Relaxed structures from a DFT study of these cases:
- bulk polar (Pca21) Hf0.5Zr0.5O2; ordered alloy, stress-free
- bulk bcc Mo; stress-free
- a shorted capacitor of polar (Pca21) Hf0.5Zr0.5O2 (001) between Mo(110) electrodes; 8 cation planes thick, ordered alloy, bcc Mo strained to fit the film, abrupt single-domain model

They can include metastable forms, forms that only their symmetry keeps from distorting, and reference structures, such as a clean host or a free molecule. Many lattices were held, and may come from another functional. Learned potentials proposed many of the starting structures, and made any amorphous part.

A periodic stack of film and electrode (24 Hf, 55 Mo, 102 O and 24 Zr atoms), relaxed in r2SCAN+rVV10 with its third lattice vector free:
205
Lattice="5.2453 0 0 0.0046 15.1053 0 1.9363 6.7958 31.8867" pbc="T T T"
Hf 5.131 4.994 0.05
O 0.806 1.578 0.58
O 3.417 5.98 0.637
O 3.412 11.023 0.65
O 0.782 11.62 0.728
O 3.486 0.962 0.777
O 0.842 6.591 0.808
O 1.447 3.951 1.082
O 4.037 8.578 1.136
O 4.081 3.594 1.2
O 1.396 9.066 1.155
O 4.037 13.609 1.173
O 1.394 14.101 1.174
Hf 0.196 2.557 2.424
Zr 2.805 10.03 2.441
Zr 2.786 4.987 2.451
Hf 0.189 7.674 2.476
Hf 0.194 12.674 2.459
Zr 2.823 14.995 2.496
O 1.949 1.616 3.138
O 4.585 0.92 3.221
O 4.553 5.975 3.171
O 1.93 6.662 3.213
O 4.575 11.001 3.193
O 1.952 11.711 3.184
O 3.85 3.604 3.699
O 1.202 3.963 3.658
O 3.867 8.642 3.702
O 1.235 9.031 3.716
O 3.892 13.649 3.734
O 1.242 14.047 3.731
Zr 2.485 2.597 4.977
Hf 5.096 4.946 4.966
Zr 2.481 7.646 5.004
Hf 5.098 9.988 4.994
Zr 2.48 12.67 5.019
Hf 5.109 15.009 5.014
O 0.718 1.604 5.702
O 3.351 5.929 5.68
O 0.712 6.639 5.708
O 3.344 10.96 5.694
O 0.714 11.678 5.719
O 3.343 15.991 5.683
O 4.061 3.576 6.236
O 1.416 3.976 6.219
O 4.058 8.615 6.252
O 1.41 9.014 6.255
O 4.055 13.645 6.272
O 1.412 14.045 6.269
Hf 5.439 2.613 7.508
Zr 2.814 4.956 7.511
Hf 5.439 7.647 7.518
Zr 2.815 9.993 7.535
Hf 5.441 12.684 7.537
Zr 2.819 15.029 7.54
O 4.577 5.954 8.232
O 1.952 6.67 8.206
O 4.585 10.986 8.238
O 1.957 11.711 8.217
O 4.589 16.02 8.23
O 1.959 16.747 8.2
O 3.882 3.584 8.77
O 1.239 3.985 8.768
O 3.886 8.619 8.784
O 1.24 9.016 8.786
O 3.89 13.655 8.8
O 1.245 14.056 8.8
Zr 2.479 2.601 10.05
Hf 5.102 4.944 10.038
Zr 2.481 7.64 10.054
Hf 5.105 9.981 10.054
Zr 2.48 12.68 10.07
Hf 5.1 15.013 10.062
O 3.347 5.925 10.735
O 3.341 10.955 10.728
O 3.335 15.986 10.732
O 0.706 16.723 10.741
O 0.716 6.637 10.768
O 0.715 11.68 10.772
O 4.052 3.58 11.3
O 1.406 3.976 11.304
O 4.056 8.611 11.314
O 1.412 9.008 11.312
O 4.051 13.644 11.337
O 1.406 14.052 11.329
Zr 2.807 4.963 12.57
Hf 5.439 7.652 12.58
Zr 2.814 10.005 12.578
Hf 5.448 12.688 12.598
Zr 2.82 15.025 12.604
Hf 5.433 17.715 12.564
O 1.958 16.76 13.227
O 4.568 5.966 13.311
O 1.953 6.673 13.273
O 4.586 10.985 13.28
O 1.966 11.719 13.273
O 4.594 16.01 13.275
O 3.873 3.592 13.822
O 1.23 3.984 13.844
O 3.883 8.634 13.841
O 1.238 9.026 13.839
O 3.899 13.639 13.875
O 1.252 14.067 13.864
Hf 5.086 4.929 15.102
Zr 2.465 7.684 15.113
Hf 5.083 9.987 15.116
Zr 2.467 12.688 15.145
Hf 5.07 14.987 15.127
Zr 2.458 17.704 15.096
O 3.299 15.954 15.722
O 6 6.618 15.827
O 3.35 10.98 15.837
O 5.932 11.723 15.791
O 5.94 16.704 15.82
O 3.389 5.977 15.887
O 3.967 3.557 16.324
O 1.338 3.968 16.397
O 4.002 8.592 16.371
O 1.346 9.043 16.358
O 1.32 14.079 16.409
O 3.973 13.638 16.459
Zr 2.818 4.965 17.61
Hf 5.466 7.662 17.62
Hf 5.398 17.691 17.621
Zr 2.861 9.969 17.708
Hf 5.5 12.681 17.661
Zr 2.803 15.036 17.662
O 1.281 11.082 18.316
O 3.738 16.694 18.281
O 1.192 5.946 18.432
O 6.364 16.081 18.501
O 3.943 11.647 18.567
O 4.322 4.097 18.737
O 3.892 6.612 18.663
O 1.909 8.364 18.706
O 4.564 9.122 18.811
O 1.858 13.447 18.872
O 4.489 14.342 18.976
O 1.608 18.598 18.967
Mo 2.248 6.705 20.109
Mo 5.455 5.069 20.26
Mo 6.235 14.787 20.258
Mo 4.331 10.471 20.377
Mo 1.498 11.832 20.38
Mo 3.836 12.986 20.359
Mo 3.638 15.982 20.39
Mo 3.189 18.608 20.399
Mo 4.707 7.727 20.488
Mo 6.123 17.269 20.457
Mo 1.994 9.202 20.641
Mo 3.948 5.639 22.443
Mo 1.621 19.455 22.423
Mo 6.283 7.047 22.534
Mo 5.333 12.549 22.482
Mo 2.487 13.905 22.492
Mo 2.097 16.624 22.521
Mo 4.509 18.026 22.505
Mo 3.419 8.397 22.578
Mo 5.768 9.813 22.603
Mo 2.918 11.191 22.627
Mo 4.904 15.243 22.553
Mo 2.508 6.34 24.685
Mo 4.867 7.71 24.729
Mo 4.387 10.482 24.744
Mo 1.539 11.857 24.734
Mo 6.329 14.577 24.714
Mo 3.492 15.948 24.712
Mo 5.88 17.34 24.685
Mo 2.999 18.699 24.673
Mo 5.377 20.076 24.681
Mo 1.994 9.088 24.777
Mo 3.92 13.223 24.753
Mo 4.416 18.001 26.844
Mo 3.952 20.739 26.85
Mo 6.298 7.026 26.9
Mo 3.443 8.419 26.93
Mo 5.82 9.737 26.944
Mo 2.943 11.133 26.905
Mo 5.338 12.512 26.922
Mo 2.511 13.94 26.94
Mo 4.891 15.293 26.918
Mo 2.023 16.639 26.92
Mo 6.833 19.383 26.854
Mo 2.593 6.387 28.915
Mo 4.04 13.161 28.946
Mo 5.348 19.965 28.896
Mo 6.85 11.833 29.002
Mo 5.817 17.418 28.993
Mo 4.931 7.594 29.148
Mo 4.375 10.327 29.112
Mo 3.469 16.14 29.118
Mo 2.901 18.671 29.109
Mo 1.878 8.914 29.182
Mo 6.291 14.476 29.162
O 3.266 11.79 30.359
O 6.07 10.517 30.503
O 5.328 15.98 30.489
O 2.665 20.254 30.622
O 2.587 15.134 30.693
O 5.254 21.107 30.662
Zr 4.388 14.444 31.811
Hf 7.016 16.791 31.827
Zr 4.37 19.496 31.81
Hf 7.006 21.773 31.798
Zr 4.527 9.323 31.867

A periodic stack of film and electrode (24 Hf, 55 Mo, 102 O and 24 Zr atoms), relaxed in r2SCAN+rVV10 with its third lattice vector free:
205
Lattice="5.2453 0 0 0.0046 15.1053 0 1.005 -6.4798 32.028" pbc="T T T"
Hf 5.111 9.904 0.022
O 3.353 0.913 0.612
O 3.396 5.946 0.582
O 0.71 1.497 0.657
O 0.788 6.575 0.749
O 0.763 11.607 0.708
O 3.372 10.971 0.759
O 4.05 3.556 1.001
O 1.401 13.981 1.13
O 1.395 3.896 1.151
O 4.036 13.632 1.171
O 4.033 8.565 1.264
O 1.394 8.983 1.314
Zr 2.755 -0.091 2.415
Hf 0.124 2.577 2.395
Zr 2.784 4.985 2.37
Hf 0.175 12.636 2.435
Hf 0.187 7.637 2.533
Zr 2.806 9.993 2.535
O 1.873 1.597 3.131
O 4.506 0.915 3.171
O 4.542 5.933 3.164
O 1.932 6.63 3.21
O 1.907 11.672 3.222
O 4.564 10.982 3.257
O 3.809 3.581 3.62
O 1.167 3.946 3.671
O 3.824 13.65 3.7
O 1.185 14.028 3.695
O 3.869 8.6 3.782
O 1.22 8.99 3.804
Zr 2.433 2.584 4.931
Hf 5.071 4.922 4.949
Hf 5.05 -0.103 4.959
Zr 2.456 7.618 5.04
Hf 5.08 9.968 5.045
Zr 2.454 12.67 4.998
O 3.298 0.879 5.666
O 0.677 1.584 5.683
O 3.323 5.905 5.688
O 0.675 6.612 5.722
O 3.318 10.958 5.733
O 0.705 11.647 5.771
O 1.375 -1.074 6.249
O 4.024 3.555 6.203
O 1.383 3.952 6.217
O 4.025 8.603 6.304
O 1.383 8.982 6.307
O 4.031 13.639 6.25
Zr 2.775 -0.079 7.508
Hf 5.401 2.596 7.482
Zr 2.775 4.933 7.498
Hf 5.406 7.623 7.542
Hf 5.406 12.681 7.529
Zr 2.776 9.985 7.553
O 4.55 0.902 8.211
O 1.914 1.631 8.188
O 4.536 5.936 8.239
O 1.925 6.651 8.217
O 4.535 10.997 8.293
O 1.902 11.676 8.28
O 3.838 -1.456 8.785
O 1.202 -1.067 8.792
O 3.843 3.568 8.759
O 1.195 3.97 8.764
O 3.843 8.617 8.823
O 1.202 8.994 8.822
Hf 5.061 -0.091 10.037
Zr 2.431 2.599 10.032
Hf 5.056 4.93 10.034
Zr 2.443 7.61 10.068
Hf 5.074 9.966 10.063
Zr 2.461 12.67 10.072
O 3.28 0.862 10.689
O 0.659 1.619 10.721
O 3.294 5.899 10.731
O 0.651 6.648 10.745
O 3.352 10.977 10.84
O 0.702 11.635 10.836
O 4.03 -1.468 11.318
O 1.374 -1.074 11.319
O 4.003 3.562 11.304
O 1.361 3.981 11.305
O 4.031 8.615 11.354
O 1.386 8.997 11.358
Hf 5.418 -2.428 12.586
Zr 2.784 -0.045 12.56
Hf 5.408 2.62 12.559
Zr 2.783 4.93 12.587
Hf 5.41 7.616 12.589
Zr 2.79 9.953 12.603
O 4.606 0.862 13.176
O 1.952 1.688 13.173
O 4.565 5.906 13.235
O 1.949 6.701 13.201
O 1.923 11.677 13.285
O 4.464 11.084 13.593
O 3.898 -1.439 13.828
O 1.257 -1.085 13.838
O 3.861 3.537 13.846
O 1.209 4 13.854
O 3.875 8.614 13.889
O 1.229 9.018 13.912
Zr 2.561 -2.436 15.052
Hf 5.05 -0.057 15.052
Zr 2.385 2.629 15.113
Hf 5.007 4.916 15.113
Zr 2.399 7.53 15.124
Hf 5.082 9.877 15.175
O 3.217 0.829 15.547
O 0.609 1.656 15.625
O 3.184 5.785 15.625
O 0.575 6.67 15.716
O 1.094 11.43 15.831
O 1.361 -1.182 16.268
O 4.004 -1.388 16.432
O 3.912 3.499 16.418
O 1.206 4.019 16.431
O 3.895 8.58 16.389
O 3.876 11.199 16.441
O 1.316 8.904 16.543
Hf 5.44 -2.572 17.355
Zr 2.688 0.016 17.531
Hf 5.351 2.582 17.607
Zr 2.742 4.739 17.705
Hf 5.29 7.608 17.671
Zr 2.762 9.873 17.691
O 2.017 1.9 17.89
O 4.583 0.763 17.954
O 4.065 6.134 18.101
O 1.653 -3.674 18.447
O 1.426 6.259 18.453
O 1.126 -1.095 18.709
Mo 4.726 0.764 20.047
Mo 2.024 2.216 20.028
Mo 0.684 10.256 20.076
Mo 3.02 -3.359 20.164
Mo 4.344 3.483 20.203
Mo 1.421 4.857 20.176
Mo 3.994 6.224 20.222
Mo 1.294 7.611 20.169
Mo 3.668 8.943 20.179
Mo 5.265 -2.03 20.304
Mo 2.43 -0.632 20.309
Mo 4.454 -4.104 22.314
Mo 1.564 -2.729 22.321
Mo 3.938 -1.315 22.334
Mo 1.052 0.091 22.318
Mo 3.438 1.446 22.302
Mo 5.839 2.782 22.302
Mo 2.961 4.163 22.335
Mo 5.384 5.54 22.329
Mo 2.532 6.908 22.328
Mo 4.947 8.276 22.339
Mo 2.064 9.668 22.3
Mo 5.863 -4.772 24.467
Mo 3.002 -3.387 24.486
Mo 5.364 -2.013 24.478
Mo 2.482 -0.618 24.49
Mo 4.864 0.745 24.507
Mo 2.029 2.114 24.497
Mo 4.421 3.475 24.516
Mo 1.566 4.843 24.501
Mo 3.958 6.219 24.526
Mo 1.093 7.591 24.503
Mo 3.473 8.959 24.503
Mo 1.538 -2.732 26.622
Mo 4.409 -4.121 26.657
Mo 3.938 -1.312 26.683
Mo 1.08 0.053 26.678
Mo 3.469 1.41 26.713
Mo 5.862 2.791 26.726
Mo 2.995 4.134 26.705
Mo 5.358 5.547 26.715
Mo 2.491 6.926 26.725
Mo 4.897 8.323 26.681
Mo 2.044 9.633 26.71
Mo 5.341 -2.047 28.658
Mo 5.884 -4.674 28.847
Mo 1.627 4.844 28.776
Mo 3.955 6.231 28.767
Mo 2.968 -3.337 28.862
Mo 2.419 -0.896 28.865
Mo 4.888 0.895 28.926
Mo 2.076 1.995 28.892
Mo 3.35 8.867 28.936
Mo 4.584 3.446 29.014
Mo 6.149 7.573 28.973
O 5.165 -6.02 30.125
O 5.817 -0.63 30.108
O 3.208 0.447 30.064
O 3.175 4.927 30.142
O 2.426 -4.824 30.161
O 4.78 -3.403 30.181
O 5.742 4.443 30.343
O 4.971 6.813 30.629
O 2.316 7.725 30.556
O 2.445 -2.276 30.662
O 4.84 2.163 30.708
O 2.202 2.491 30.853
Zr 3.388 -3.919 31.893
Zr 3.505 6.107 31.92
Hf 6.063 8.439 31.94
Hf 6.179 -1.475 31.963
Zr 3.487 1.261 32.011
